Relaxed surfaces of Bi2Se3 (Pnma)

Miller indices refer to the conventional cell with roughly a = 11.8 Å, b = 4.1 Å, c = 11.6 Å. A slab's termination, or an adsorbate's site, needn't be the most stable one. Unless it was free, the lattice is the bulk crystal's, which may come from another functional.

A (110) slab (24 Bi and 36 Se atoms), relaxed in r2SCAN+rVV10 with the first 24 atoms held:
60
Lattice="11.5413 0 0 0 12.6531 0 0 0 27.1257" pbc="T T F"
Se 1.536 9.701 11.407
Bi 7.744 10.139 11.558
Bi 1.973 4.144 11.672
Se 7.306 4.582 11.823
Se 5.158 11.725 12.104
Bi 0.445 12.059 12.219
Se 3.494 6.422 12.457
Se 8.048 0.863 12.721
Bi 11.096 7.88 12.959
Se 6.383 8.214 13.074
Se 4.235 2.703 13.355
Bi 9.568 3.141 13.506
Bi 3.797 9.8 13.62
Se 10.006 10.238 13.771
Se 0.613 4.727 14.052
Bi 5.326 5.061 14.167
Se 2.277 12.078 14.405
Se 9.264 6.519 14.669
Bi 6.216 0.882 14.907
Se 10.929 1.217 15.022
Se 1.536 8.359 15.303
Bi 7.744 8.797 15.454
Bi 1.973 2.803 15.568
Se 7.306 3.241 15.719
Se 11.436 3.486 7.456
Se 1.809 10.966 7.495
Bi 1.786 5.42 8.032
Bi 0.59 0.486 8.517
Se 3.319 8.01 8.656
Se 7.949 2.005 8.76
Se 3.943 4.215 9.199
Bi 11.517 9.293 9.194
Se 6.45 9.449 9.246
Bi 9.592 4.026 9.426
Bi 3.933 10.581 9.623
Se 10.165 11.575 9.719
Bi 5.084 6.615 10.172
Se 0.472 6.032 10.277
Se 2.365 0.693 10.553
Se 9.383 7.989 10.7
Bi 6.351 2.215 10.96
Se 10.953 2.488 11.223
Se 5.183 10.453 15.903
Bi 0.58 10.726 16.166
Se 3.612 4.952 16.425
Se 8.136 12.248 16.572
Se 6.243 6.909 16.849
Bi 10.854 6.326 16.954
Se 4.394 1.366 17.406
Bi 9.704 2.361 17.503
Bi 3.821 8.915 17.699
Se 0.68 3.492 17.879
Bi 5.746 3.648 17.932
Se 9.714 8.726 17.927
Se 2.178 10.936 18.366
Se 9.09 4.931 18.47
Bi 6.361 12.455 18.609
Bi 7.557 7.521 19.093
Se 7.579 1.975 19.631
Se 5.666 9.455 19.669
